Relaxed point defects in HgIn2P4S12 (P2)

Each is one defect in a periodic cell, named by the atoms that it adds and removes. Nearby atoms may have rearranged, and its site needn't be the most stable one. Unless it was free, the lattice is the bulk crystal's, which may come from another functional.

In in place of one S atom (Hg3In7P12S35, charge +3), loosely relaxed in r2SCAN+rVV10:
57
Lattice="8.1387 0 -6.5361 0 10.6426 0 10.2749 0 6.6469" pbc="T T T"
Hg 8.068 7.011 -6.425
P 8.195 10.613 -5.362
S 6.277 0.025 -4.808
S 9.183 5.158 -4.84
S 9.009 1.781 -4.735
S 9.258 8.997 -4.741
S 11.32 1.75 -1.771
S 8.449 3.685 -1.811
S 14.28 0.101 -1.677
S 8.346 7.131 -1.683
S 14.527 7.161 -1.653
S 11.281 9.033 -1.686
S 5.049 1.593 -1.617
S 14.319 3.74 -1.628
S 5.014 5.177 -1.559
S 11.249 5.342 -1.64
S 2.166 6.818 -1.609
S 2.044 10.582 -1.616
S 8.062 0.15 -1.49
S 2.098 3.438 -1.533
S 5.213 8.879 -1.518
P 12.352 0.052 -1.165
P 9.277 5.411 -1.141
P 15.329 5.379 -1.069
P 6.126 0.016 -1.013
P 3.064 5.085 -0.965
In 6.451 3.38 -0.392
In 2.974 8.753 -0.081
In 9.256 9.063 0.024
In 12.327 3.551 0.069
Hg 12.365 7.203 0.076
In 15.397 9.138 0.05
Hg 6.201 7.139 0.245
P 12.262 0.149 1.095
P 9.26 5.335 1.092
P 6.021 0.042 1.23
P 15.352 5.36 1.172
P 3.037 5.069 1.27
S 13.291 1.771 1.64
S 7.25 5.188 1.556
S 10.343 0.085 1.664
S 10.211 3.678 1.652
S 16.295 3.688 1.734
S 10.027 7.116 1.72
S 13.338 9.136 1.683
S 13.393 5.335 1.752
S 3.922 6.848 1.798
S 16.194 7.129 1.783
S 4.091 10.306 1.794
S 6.328 2.005 1.853
S 7.272 9.254 1.896
In 3.522 2.223 2.131
S 9.144 5.247 4.888
S 9.329 1.578 4.965
S 9.361 8.94 5.033
P 10.388 10.633 5.572
In 10.129 3.428 6.548

In in place of one S atom (Hg3In7P12S35, charge -1), loosely relaxed in r2SCAN+rVV10:
57
Lattice="8.1387 0 -6.5361 0 10.6426 0 10.2749 0 6.6469" pbc="T T T"
P 8.327 10.531 -5.467
S 9.111 5.055 -4.956
S 9.397 8.841 -4.993
S 9.274 1.555 -4.92
S 6.411 10.516 -4.843
S 5.296 9.202 -2.015
S 4.9 5.113 -1.782
S 5.22 1.793 -1.675
S 8.204 0.188 -1.578
S 11.347 1.675 -1.634
S 8.172 3.738 -1.609
S 14.234 3.676 -1.611
S 11.109 5.285 -1.572
S 8.219 7.119 -1.555
S 14.236 10.577 -1.601
S 14.519 7.071 -1.477
S 11.218 9.017 -1.524
P 6.232 0.14 -1.174
P 2.981 5.211 -1.13
P 12.316 0.033 -1.017
P 15.32 5.238 -1.009
P 9.129 5.386 -1.032
In 3.303 8.935 -0.352
In 6.067 3.525 0.036
Hg 0.037 6.938 -0.014
In 9.096 9.049 0.049
In 12.24 3.389 0.093
In 15.417 9.051 0.147
Hg 5.528 7.127 0.188
Hg 12.244 7.053 0.242
P 6.136 0.084 1.088
P 2.974 5.443 1.126
P 12.275 0.033 1.217
P 15.373 5.22 1.217
P 9.202 5.329 1.193
S 4.174 10.508 1.55
S 13.29 1.676 1.746
S 6.965 1.786 1.745
S 16.306 3.537 1.737
S 10.224 3.683 1.728
S 4.106 3.845 1.731
S 13.406 5.167 1.775
S 7.267 5.254 1.759
S 16.214 6.989 1.798
S 10.042 7.108 1.781
S 13.359 9.012 1.777
S 7.231 9.154 1.781
S 10.355 10.625 1.757
In 4.383 7.464 2.815
S 12.26 10.608 4.834
S 12.223 3.607 4.906
S 9.102 5.109 4.921
S 12.439 6.998 4.856
S 9.276 1.538 4.994
S 9.285 8.892 4.975
P 10.367 10.566 5.484
In 10.288 3.255 6.632

In in place of one S atom (Hg3In7P12S35, charge -3), relaxed in r2SCAN+rVV10:
57
Lattice="8.1387 0 -6.5361 0 10.6426 0 10.2749 0 6.6469" pbc="T T T"
P 8.041 0.01 -5.324
S 9.2 5.202 -5.051
S 9.064 1.658 -4.808
S 8.879 8.986 -4.613
S 4.874 4.943 -1.951
S 5.259 9.151 -1.871
S 5.324 1.764 -1.736
S 8.22 0.105 -1.56
S 11.351 1.649 -1.609
S 8.178 3.725 -1.611
S 14.285 3.676 -1.631
S 11.132 5.218 -1.61
S 8.301 7.086 -1.556
S 14.229 10.546 -1.566
S 14.507 7.077 -1.538
S 11.203 9 -1.534
P 2.971 5.119 -1.273
P 6.239 0.081 -1.136
P 9.17 5.341 -1.021
P 15.348 5.275 -1.041
P 12.311 10.638 -1.003
Hg 0.383 7.172 -0.095
In 6.049 3.495 0.027
Hg 5.7 6.924 0.041
In 12.312 3.363 0.063
Hg 12.248 7.038 0.117
In 3.241 8.846 0.073
In 9.07 9.032 0.111
In 15.388 9.006 0.224
P 3.111 5.395 0.997
P 6.173 0.191 1.125
P 12.261 0.005 1.236
P 9.257 5.287 1.213
P 15.384 5.282 1.183
S 7.232 1.834 1.609
S 3.997 3.624 1.56
S 16.339 0.197 1.691
S 4.27 0.28 1.66
S 16.321 3.603 1.702
S 10.353 3.682 1.734
S 13.414 5.186 1.712
S 13.29 1.642 1.764
S 7.377 5.174 1.84
S 16.254 7.01 1.783
S 10.084 7.093 1.751
S 13.289 8.965 1.812
S 7.2 9.205 1.831
S 10.35 10.625 1.796
In 4.328 7.442 2.477
S 12.399 6.795 4.592
S 9.13 5.184 4.925
S 9.263 1.563 4.983
S 12.253 3.416 4.955
S 9.264 8.916 5.07
S 12.226 10.553 5.055
P 10.325 10.615 5.612
In 10.281 3.341 6.603

In in place of one S atom (Hg3In7P12S35, charge +2, atomic moments summing to 0.7 μB), loosely relaxed in r2SCAN+rVV10:
57
Lattice="8.1387 0 -6.5361 0 10.6426 0 10.2749 0 6.6469" pbc="T T T"
Hg 8.102 7.08 -6.462
P 8.126 0.012 -5.37
S 9.172 5.277 -4.88
S 6.195 0.008 -4.843
S 8.962 1.777 -4.751
S 9.218 9.052 -4.764
S 8.425 3.682 -1.841
S 11.282 1.68 -1.656
S 2.213 6.911 -1.697
S 8.336 7.109 -1.67
S 11.288 8.993 -1.653
S 8.08 0.119 -1.551
S 14.26 0.068 -1.632
S 5.072 1.609 -1.608
S 14.316 3.706 -1.625
S 11.243 5.31 -1.646
S 14.5 7.124 -1.643
S 5.196 8.915 -1.576
S 2.121 3.52 -1.515
S 5.042 5.198 -1.531
P 12.337 0.013 -1.092
P 15.324 5.348 -1.063
P 9.27 5.385 -1.147
P 6.147 0.006 -1.047
P 3.069 5.196 -0.973
In 6.468 3.348 -0.346
In 2.977 8.861 -0.097
In 9.243 9.046 0.011
In 12.316 3.463 0.065
Hg 12.339 7.142 0.118
In 15.368 9.081 0.061
Hg 6.147 7.13 0.255
P 9.247 5.296 1.088
P 6.096 0.025 1.197
P 12.257 0.081 1.157
P 3.049 5.246 1.248
P 15.342 5.333 1.176
S 10.204 3.641 1.648
S 7.246 5.146 1.569
S 10.329 0.023 1.699
S 13.269 1.718 1.703
S 16.309 3.679 1.738
S 13.379 5.262 1.749
S 3.864 7.079 1.73
S 10.018 7.07 1.725
S 13.322 9.066 1.741
S 6.688 1.881 1.798
S 16.162 7.106 1.781
S 7.271 9.136 1.832
S 4.167 10.36 1.786
In 3.603 2.317 2.163
S 9.136 5.241 4.899
S 12.281 0.018 5.029
S 9.307 1.625 4.955
S 9.34 8.96 5.014
P 10.344 0.028 5.568
In 10.178 3.444 6.579

In in place of one S atom (Hg3In7P12S35, charge -2, atomic moments summing to 0.7 μB), loosely relaxed in r2SCAN+rVV10:
57
Lattice="8.1387 0 -6.5361 0 10.6426 0 10.2749 0 6.6469" pbc="T T T"
P 8.189 10.604 -5.389
S 9.141 5.138 -5.017
S 6.232 0.06 -4.896
S 9.161 1.629 -4.868
S 9.188 8.947 -4.798
S 5.303 9.185 -1.971
S 4.895 5.032 -1.848
S 5.272 1.78 -1.69
S 8.222 0.157 -1.561
S 11.359 1.658 -1.622
S 8.171 3.732 -1.613
S 14.25 3.675 -1.617
S 11.119 5.247 -1.593
S 8.258 7.104 -1.558
S 14.238 10.555 -1.571
S 14.509 7.075 -1.514
S 11.213 9.006 -1.522
P 6.244 0.111 -1.155
P 2.976 5.158 -1.197
P 12.318 0.012 -1.001
P 15.323 5.256 -1.027
P 9.147 5.363 -1.032
In 3.296 8.863 -0.181
Hg 0.198 7.057 -0.072
In 6.059 3.508 0.043
In 12.273 3.37 0.091
Hg 5.623 7.045 0.102
In 9.086 9.04 0.079
Hg 12.242 7.04 0.168
In 15.397 9.024 0.202
P 6.153 0.131 1.113
P 3.037 5.405 1.065
P 12.267 0.016 1.236
P 9.221 5.305 1.198
P 15.373 5.253 1.199
S 4.214 0.062 1.612
S 7.094 1.81 1.692
S 16.304 3.57 1.717
S 4.046 3.719 1.663
S 10.267 3.669 1.724
S 13.404 5.181 1.747
S 13.296 1.651 1.763
S 7.306 5.225 1.782
S 16.229 7 1.793
S 10.059 7.09 1.768
S 13.316 8.982 1.803
S 7.227 9.183 1.816
S 10.35 10.625 1.781
In 4.355 7.513 2.632
S 12.424 6.889 4.721
S 12.247 3.498 4.933
S 9.104 5.141 4.918
S 12.251 10.556 4.932
S 9.283 1.541 4.971
S 9.27 8.901 5.036
P 10.358 10.586 5.551
In 10.269 3.3 6.604

P in place of one Hg atom (Hg2In6P13S36, charge +1), relaxed in r2SCAN+rVV10:
57
Lattice="8.1387 0 -6.5361 0 10.6426 0 10.2749 0 6.6469" pbc="T T T"
P 8.099 10.606 -5.422
S 9.167 5.312 -4.98
S 9.091 8.852 -4.929
S 6.174 10.64 -4.881
S 9.15 1.568 -4.829
S 5.122 1.627 -1.669
S 8.16 3.685 -1.671
S 4.921 5.247 -1.688
S 8.061 10.624 -1.657
S 14.265 0.011 -1.605
S 11.356 1.685 -1.625
S 14.419 3.689 -1.64
S 11.157 5.205 -1.616
S 1.993 7.012 -1.564
S 8.37 7.085 -1.646
S 14.495 7.089 -1.591
S 5.112 8.932 -1.617
S 11.26 9.014 -1.638
P 6.14 0.001 -1.078
P 12.331 0.026 -1.056
P 2.981 5.24 -1.091
P 9.182 5.297 -1.079
P 15.342 5.331 -1.018
In 6.095 3.372 -0.012
Hg 12.228 7.083 0.05
In 18.406 3.262 0.115
In 12.3 3.377 0.079
Hg 6.207 7.079 0.054
In 15.334 9.048 0.087
In 3.089 9.059 0.057
In 9.215 9.087 0.05
P 3.065 5.31 1.112
P 6.104 0.036 1.165
P 12.277 0.02 1.186
P 9.226 5.299 1.152
P 15.41 5.262 1.186
S 4.174 0.018 1.731
S 10.35 0.006 1.748
S 7.076 1.707 1.701
S 16.342 3.582 1.73
S 4.004 3.667 1.714
S 10.235 3.683 1.749
S 7.248 5.22 1.69
S 16.388 7.016 1.684
S 3.92 7.064 1.686
S 10.049 7.083 1.723
S 13.285 1.661 1.754
S 13.458 5.253 1.759
S 7.181 9.035 1.753
S 13.305 8.966 1.753
S 9.276 1.555 4.932
S 12.305 3.578 4.999
S 9.337 8.843 5.041
S 12.255 10.631 4.999
S 9.247 5.323 5.073
P 10.33 10.602 5.538
P 10.28 6.998 6.612

P in place of one Hg atom (Hg2In6P13S36, charge +3), relaxed in r2SCAN+rVV10:
57
Lattice="8.1387 0 -6.5361 0 10.6426 0 10.2749 0 6.6469" pbc="T T T"
P 8.055 10.524 -5.42
S 9.087 5.423 -5.035
S 9.033 8.715 -4.997
S 6.143 10.6 -4.882
S 9.155 1.439 -4.805
S 5.102 1.638 -1.665
S 11.377 1.707 -1.655
S 8.154 3.716 -1.71
S 14.519 3.715 -1.681
S 4.849 5.286 -1.689
S 8.403 7.102 -1.659
S 8.065 0.022 -1.643
S 14.268 0.042 -1.625
S 2.015 3.519 -1.612
S 11.186 5.218 -1.594
S 14.473 7.104 -1.589
S 5.142 8.93 -1.608
S 11.262 9.024 -1.645
P 6.144 0.027 -1.066
P 12.324 0.036 -1.071
P 2.931 5.212 -1.071
P 9.194 5.308 -1.082
P 15.372 5.379 -1.048
In 0.005 3.152 -0.002
In 6.104 3.384 -0.033
In 12.273 3.375 0.083
Hg 6.285 7.123 0.054
Hg 12.162 7.101 0.097
In 3.148 9.075 0.059
In 9.217 9.12 0.055
In 15.268 9.071 0.051
P 3.036 5.37 1.13
P 12.283 0.043 1.181
P 6.099 0.053 1.185
P 15.475 5.223 1.156
P 9.214 5.303 1.151
S 16.527 6.993 1.6
S 4.154 0.032 1.744
S 13.313 1.68 1.738
S 7.013 1.753 1.742
S 16.382 3.525 1.694
S 7.222 5.232 1.667
S 3.929 7.096 1.679
S 10.018 7.093 1.74
S 13.302 8.969 1.749
S 10.364 0.024 1.761
S 3.905 3.712 1.756
S 10.229 3.7 1.773
S 13.548 5.277 1.766
S 7.188 9.069 1.786
S 9.246 1.431 4.927
S 12.275 10.609 4.995
S 9.325 5.434 5.123
S 12.142 6.993 5.136
S 9.389 8.71 5.1
P 10.363 10.527 5.533
P 10.281 6.981 6.621

P in place of one Hg atom (Hg2In6P13S36, charge -1), loosely relaxed in r2SCAN+rVV10:
57
Lattice="8.1387 0 -6.5361 0 10.6426 0 10.2749 0 6.6469" pbc="T T T"
P 8.099 0.012 -5.433
S 9.262 5.35 -5.018
S 9.093 1.695 -4.913
S 6.162 10.611 -4.926
S 9.14 9.039 -4.779
S 13.9 3.626 -1.652
S 5.107 5.257 -1.664
S 8.046 0.03 -1.612
S 5.109 1.674 -1.58
S 2.301 3.555 -1.605
S 8.089 3.685 -1.639
S 11.021 5.181 -1.644
S 2.324 7.096 -1.576
S 8.269 7.11 -1.597
S 14.167 7.113 -1.578
S 11.211 8.978 -1.573
S 14.189 0.032 -1.529
S 11.165 1.594 -1.469
S 5.059 9.026 -1.539
P 15.111 5.231 -1.388
P 3.173 5.261 -1.087
P 9.109 5.311 -1.073
P 6.134 0.048 -1.018
P 12.259 10.636 -0.977
In 15.356 8.92 0.026
In 6.12 3.396 0.069
Hg 6.154 7.123 0.082
In 9.212 9.101 0.062
In 12.218 3.335 0.179
Hg 12.254 6.966 0.166
In 3.031 9.146 0.193
P 15.357 5.207 0.849
P 3.144 5.339 1.123
P 6.132 0.067 1.224
P 9.19 5.299 1.163
P 12.284 10.6 1.263
S 16.314 3.54 1.446
S 16.368 6.903 1.442
S 7.14 1.718 1.748
S 3.982 7.089 1.749
S 10.061 7.066 1.718
S 4.216 0.072 1.827
S 13.224 1.628 1.843
S 4.057 3.692 1.754
S 10.164 3.66 1.766
S 7.246 5.244 1.767
S 13.502 5.165 1.752
S 7.189 9.047 1.784
S 13.356 8.956 1.823
S 10.352 10.555 1.83
S 9.326 1.608 4.852
S 9.282 8.93 4.92
S 9.849 5.396 5.04
S 12.24 10.597 5.007
P 10.29 10.609 5.506
P 10.525 6.762 6.326
In 10.3 3.317 6.515

P in place of one In atom (Hg3In5P13S36, charge +2), loosely relaxed in r2SCAN+rVV10:
57
Lattice="8.1387 0 -6.5361 0 10.6426 0 10.2749 0 6.6469" pbc="T T T"
P 8.21 0.032 -5.435
S 9.411 8.979 -5.021
S 9.156 1.695 -4.867
S 6.092 3.639 -4.868
S 9.235 5.247 -4.86
S 6.312 10.502 -4.837
S 11.307 1.637 -1.66
S 7.951 10.505 -1.692
S 5.106 1.691 -1.643
S 8.18 3.629 -1.626
S 14.331 3.631 -1.59
S 11.142 5.21 -1.61
S 5.043 5.267 -1.631
S 8.351 7.058 -1.639
S 14.502 7.055 -1.615
S 11.258 8.968 -1.618
S 14.243 10.625 -1.603
S 2.298 7.298 -1.514
S 4.863 8.97 -1.48
S 2.173 10.413 -1.449
P 6.056 0.03 -1.078
P 12.302 0.006 -1.059
P 9.183 5.269 -1.054
P 3.091 5.4 -1.086
P 15.315 5.271 -1.033
In 6.163 3.378 0.027
P 3.065 8.961 0.008
In 9.224 9.019 0.048
In 12.264 3.344 0.051
In 18.373 3.377 0.106
Hg 6.253 6.998 0.053
Hg 12.274 7.05 0.097
In 15.319 9.019 0.063
Hg 18.288 7.003 0.157
P 3.044 5.397 1.123
P 6.009 10.57 1.129
P 12.243 0.013 1.183
P 9.231 5.27 1.177
P 15.354 5.269 1.199
S 3.959 10.41 1.475
S 3.826 7.302 1.553
S 10.223 3.634 1.729
S 7.259 5.149 1.738
S 7.1 8.958 1.725
S 10.3 10.622 1.723
S 13.226 1.653 1.774
S 4.156 3.899 1.792
S 13.396 5.198 1.752
S 10.029 7.063 1.754
S 16.169 7.067 1.785
S 13.306 8.992 1.758
S 6.732 1.621 1.888
S 9.68 1.619 4.779
S 12.26 3.898 4.891
S 9.154 5.164 4.955
S 9.32 8.944 4.955
P 10.397 10.567 5.542

P in place of one In atom (Hg3In5P13S36, charge -2), loosely relaxed in r2SCAN+rVV10:
57
Lattice="8.1387 0 -6.5361 0 10.6426 0 10.2749 0 6.6469" pbc="T T T"
P 8.097 3.441 -6.49
P 8.034 0.178 -5.32
S 8.908 2.037 -5.02
S 6.085 0.088 -4.841
S 9.368 5.097 -4.763
S 9.25 9.594 -4.352
S 2.606 6.841 -2.089
S 14.344 3.715 -1.657
S 5.119 1.615 -1.575
S 11.224 1.641 -1.606
S 2.118 3.503 -1.617
S 8.279 3.563 -1.578
S 5.174 4.98 -1.607
S 11.17 5.224 -1.614
S 8.352 7.006 -1.648
S 14.369 7.132 -1.57
S 4.959 8.972 -1.65
S 11.21 8.959 -1.564
S 7.995 10.607 -1.554
S 14.16 10.64 -1.575
P 3.145 5.143 -1.187
P 9.212 5.247 -1.056
P 15.345 5.377 -1.118
P 12.237 0.005 -1.036
P 6.053 10.581 -1.027
Hg 6.005 7.04 -0.142
In 12.312 3.37 -0.007
Hg 0.27 7.254 -0.011
In 2.638 8.744 0.04
In 6.2 3.272 0.105
In 9.15 9.005 0.07
In 15.375 9.037 0.104
Hg 12.291 7.012 0.195
P 3.105 5.202 1.081
P 15.412 5.332 1.099
P 12.205 0.011 1.201
P 9.248 5.258 1.176
P 6.016 10.538 1.197
S 16.455 3.678 1.627
S 3.906 7.021 1.627
S 4.182 3.638 1.729
S 10.3 3.662 1.746
S 13.48 5.09 1.724
S 7.299 5.173 1.706
S 10.075 7.051 1.734
S 7.105 8.851 1.685
S 4.103 10.442 1.725
S 7.061 1.519 1.798
S 13.179 1.666 1.764
S 16.205 7.082 1.752
S 13.295 9.015 1.785
S 10.282 10.604 1.77
S 9.106 5.414 4.85
S 9.061 9.335 4.818
S 12.173 0.008 5.081
S 9.37 1.938 5.198
P 10.244 0.13 5.613

P in place of one In atom (Hg3In5P13S36, charge +1, atomic moments summing to 0.7 μB), loosely relaxed in r2SCAN+rVV10:
57
Lattice="8.1387 0 -6.5361 0 10.6426 0 10.2749 0 6.6469" pbc="T T T"
P 8.182 0.039 -5.388
S 9.383 9.035 -4.955
S 6.092 3.641 -4.887
S 9.248 5.231 -4.859
S 9.118 1.71 -4.826
S 6.264 10.545 -4.833
S 11.31 1.634 -1.652
S 5.147 1.708 -1.68
S 2.252 7.128 -1.664
S 8.003 10.542 -1.684
S 8.18 3.633 -1.612
S 14.31 3.64 -1.594
S 5.023 5.237 -1.641
S 11.123 5.221 -1.604
S 8.292 7.054 -1.598
S 14.508 7.055 -1.613
S 11.259 8.963 -1.621
S 14.24 10.61 -1.594
S 4.89 9.03 -1.549
S 2.13 10.523 -1.468
P 6.085 0.038 -1.122
P 3.055 5.334 -1.1
P 12.301 10.641 -1.053
P 9.162 5.281 -1.042
P 15.326 5.27 -1.043
In 6.134 3.398 0.031
Hg 0.06 7.023 -0.042
In 9.207 9.002 0.041
P 3.066 9.16 0.012
In 12.263 3.355 0.056
In 18.408 3.397 0.109
Hg 6.071 7.019 0.098
Hg 12.273 7.048 0.098
In 15.344 9 0.083
P 3.076 5.334 1.133
P 6.046 10.611 1.09
P 12.243 0.007 1.185
P 9.215 5.271 1.186
P 15.379 5.283 1.185
S 4.003 10.522 1.493
S 10.237 3.646 1.735
S 4.098 3.725 1.725
S 13.418 5.212 1.749
S 3.868 7.136 1.694
S 16.243 7.06 1.739
S 7.091 8.971 1.701
S 10.303 10.612 1.723
S 6.854 1.63 1.829
S 13.224 1.651 1.777
S 7.254 5.154 1.752
S 10.024 7.062 1.756
S 13.303 8.987 1.765
S 9.553 1.627 4.844
S 9.15 5.157 4.932
S 12.314 3.718 4.962
S 9.326 8.964 4.969
P 10.361 10.609 5.583

P in place of one In atom (Hg3In5P13S36, charge -1, atomic moments summing to 0.6 μB), loosely relaxed in r2SCAN+rVV10:
57
Lattice="8.1387 0 -6.5361 0 10.6426 0 10.2749 0 6.6469" pbc="T T T"
P 8.066 0.034 -5.4
S 8.952 1.86 -5.009
S 6.147 10.631 -4.849
S 9.368 5.192 -4.67
S 9.189 9.139 -4.749
S 2.077 3.668 -1.654
S 2.287 7.073 -1.694
S 5.089 9.007 -1.664
S 8.073 0.003 -1.628
S 5.153 1.671 -1.65
S 11.268 1.65 -1.608
S 8.193 3.659 -1.617
S 14.238 3.674 -1.621
S 5.038 5.202 -1.632
S 11.136 5.212 -1.62
S 8.338 7.072 -1.619
S 14.456 7.082 -1.601
S 11.233 8.985 -1.611
S 14.204 10.616 -1.572
P 6.139 0.025 -1.084
P 3.062 5.275 -1.077
P 9.189 5.295 -1.055
P 15.307 5.284 -1.102
P 12.27 0.01 -1.04
In 6.14 3.378 0.046
Hg 0.044 6.829 -0.013
Hg 6.111 7.045 0.008
In 3.029 8.99 0.028
In 12.252 3.365 0.077
Hg 12.262 7.018 0.112
In 9.199 9.043 0.059
In 15.366 8.978 0.081
P 18.297 3.285 0.179
P 15.363 5.269 1.133
P 6.11 0.016 1.153
P 12.255 0.005 1.199
P 3.101 5.291 1.171
P 9.208 5.294 1.181
S 7.116 1.646 1.735
S 16.364 3.579 1.658
S 4.145 3.669 1.714
S 10.21 3.659 1.743
S 7.255 5.208 1.729
S 3.97 7.085 1.702
S 7.148 8.979 1.714
S 4.178 10.625 1.694
S 13.232 1.653 1.773
S 13.442 5.131 1.776
S 16.168 7.024 1.776
S 10.035 7.067 1.764
S 13.308 8.985 1.771
S 10.323 10.629 1.753
S 9.062 5.152 4.821
S 9.196 9.146 4.876
S 12.203 0.035 5.018
S 9.349 1.853 5.194
P 10.284 0.048 5.574

P in place of one S atom (Hg3In6P13S35, charge +1, atomic moments summing to 1.2 μB), loosely relaxed in r2SCAN+rVV10:
57
Lattice="8.1387 0 -6.5361 0 10.6426 0 10.2749 0 6.6469" pbc="T T T"
P 8.129 0.023 -5.376
P 9.134 5.29 -4.856
S 9.129 1.68 -4.845
S 9.223 9.026 -4.796
S 6.202 10.627 -4.832
S 5.158 1.646 -1.657
S 8.158 3.655 -1.653
S 2.221 7.085 -1.694
S 8.103 0.014 -1.635
S 11.3 1.626 -1.637
S 14.29 3.663 -1.618
S 5.001 5.206 -1.637
S 11.118 5.206 -1.634
S 8.315 7.063 -1.638
S 14.462 7.074 -1.583
S 5.139 8.972 -1.648
S 11.268 8.959 -1.602
S 14.244 10.635 -1.583
P 6.175 0.014 -1.085
P 3.039 5.304 -1.111
P 9.16 5.285 -1.075
P 15.294 5.292 -1.041
P 12.309 10.64 -1.04
In 6.114 3.345 0.043
In 12.24 3.344 0.045
Hg 0.063 7.058 0.04
In 3.105 9.08 0.014
In 9.212 9.061 0.045
Hg 6.154 7.072 0.07
Hg 12.267 7.054 0.102
In 15.329 9.05 0.123
P 3.088 5.306 1.111
P 6.123 0.02 1.163
P 12.254 0.012 1.203
P 9.209 5.279 1.156
P 15.344 5.283 1.2
S 4.196 0.009 1.721
S 7.112 1.668 1.731
S 4.023 3.64 1.693
S 10.207 3.647 1.726
S 7.24 5.203 1.714
S 13.385 5.182 1.749
S 3.93 7.077 1.697
S 10.047 7.055 1.725
S 7.174 8.993 1.738
S 13.242 1.668 1.753
S 16.339 3.64 1.767
S 16.174 7.044 1.805
S 13.303 8.988 1.791
S 10.325 10.623 1.757
S 9.116 5.198 4.94
S 12.237 0.007 4.988
S 9.263 1.576 4.96
S 12.303 3.669 4.979
S 9.302 8.896 5.059
P 10.324 10.628 5.571
In 10.215 3.324 6.596

P in place of one S atom (Hg3In6P13S35, charge +3), loosely relaxed in r2SCAN+rVV10:
57
Lattice="8.1387 0 -6.5361 0 10.6426 0 10.2749 0 6.6469" pbc="T T T"
P 8.165 0.086 -5.43
S 9.059 5.346 -5.111
S 6.222 0.168 -4.883
S 9.165 1.756 -4.948
S 9.13 9.057 -4.816
P 12.337 3.313 -2.567
S 8.343 3.569 -1.981
S 8.557 7.023 -1.91
S 5.117 1.568 -1.801
S 2.344 7.023 -1.77
S 14.286 7.027 -1.727
S 11.274 9.114 -1.686
S 8.099 10.64 -1.703
S 14.292 0.052 -1.623
S 11.342 5.053 -1.631
S 5.053 5.187 -1.581
S 5.168 8.895 -1.648
S 11.303 1.841 -1.304
S 14.105 3.471 -1.251
P 9.201 5.241 -1.327
P 6.159 10.615 -1.162
P 3.053 5.236 -1.066
P 15.229 5.376 -1.084
P 12.414 0.011 -1.014
In 6.338 3.281 -0.399
In 3.023 8.998 0.034
In 9.162 9.054 -0.033
Hg 12.368 7.235 0.091
Hg 5.965 7.177 0.212
In 15.446 9.149 0.196
In 12.311 3.442 0.858
P 9.201 5.282 0.933
P 6.075 0.079 1.084
P 12.275 0.006 1.248
P 2.992 5.192 1.161
P 15.352 5.34 1.166
S 7.227 5.238 1.424
S 10.108 7.024 1.525
S 6.962 1.829 1.6
S 16.212 3.604 1.598
S 4.163 0.026 1.656
S 10.329 0.037 1.677
S 9.977 3.593 1.696
S 3.766 7.058 1.707
S 16.256 7.069 1.695
S 7.202 9.105 1.721
S 13.343 8.989 1.795
S 13.431 5.42 1.898
S 13.379 1.526 1.966
S 8.916 5.12 4.732
S 9.329 1.622 4.852
S 12.321 3.633 4.91
S 12.234 10.54 4.925
S 9.224 8.939 4.986
P 10.324 0.007 5.507
Hg 10.413 7.139 6.426
In 10.258 3.382 6.533

P in place of one S atom (Hg3In6P13S35, charge -1), loosely relaxed in r2SCAN+rVV10:
57
Lattice="8.1387 0 -6.5361 0 10.6426 0 10.2749 0 6.6469" pbc="T T T"
P 8.165 0.05 -5.294
P 9.113 5.277 -4.913
S 9.078 1.742 -4.773
S 6.212 10.616 -4.801
S 9.258 9.09 -4.693
S 2.364 7.126 -1.822
S 5.189 1.652 -1.666
S 5.057 5.162 -1.687
S 1.994 0.023 -1.585
S 8.129 0.023 -1.601
S 11.329 1.614 -1.635
S 8.151 3.664 -1.634
S 14.233 3.686 -1.646
S 11.111 5.188 -1.649
S 8.348 7.088 -1.638
S 14.486 7.095 -1.607
S 5.144 9.005 -1.646
S 11.282 8.958 -1.575
S 14.276 10.61 -1.529
P 3.07 5.318 -1.216
P 6.191 0.024 -1.072
P 9.163 5.293 -1.085
P 15.294 5.286 -1.064
P 12.334 10.635 -1.018
In 6.088 3.378 0.039
In 12.241 3.365 0.045
In 0.046 3.461 0.004
Hg 6.119 7.047 -0.021
Hg 0.178 7.043 0.095
Hg 12.313 7.053 0.056
In 3.084 9.02 0.05
In 9.201 9.036 0.074
In 15.381 8.99 0.173
P 3.015 5.308 1.026
P 9.201 5.292 1.145
P 6.135 0.034 1.167
P 12.252 0.02 1.22
P 15.299 5.271 1.169
S 4.011 3.665 1.62
S 3.949 7.057 1.628
S 4.21 0.012 1.715
S 7.118 1.692 1.723
S 10.175 3.641 1.7
S 16.229 3.608 1.712
S 7.239 5.235 1.695
S 13.31 5.203 1.686
S 10.056 7.057 1.725
S 7.166 9 1.742
S 13.231 1.681 1.758
S 16.083 7.03 1.822
S 13.292 9.01 1.812
S 10.316 10.64 1.753
S 12.324 3.712 4.832
S 9.074 5.168 4.884
S 9.323 1.61 5.039
S 9.378 8.888 5.14
P 10.354 0.008 5.653
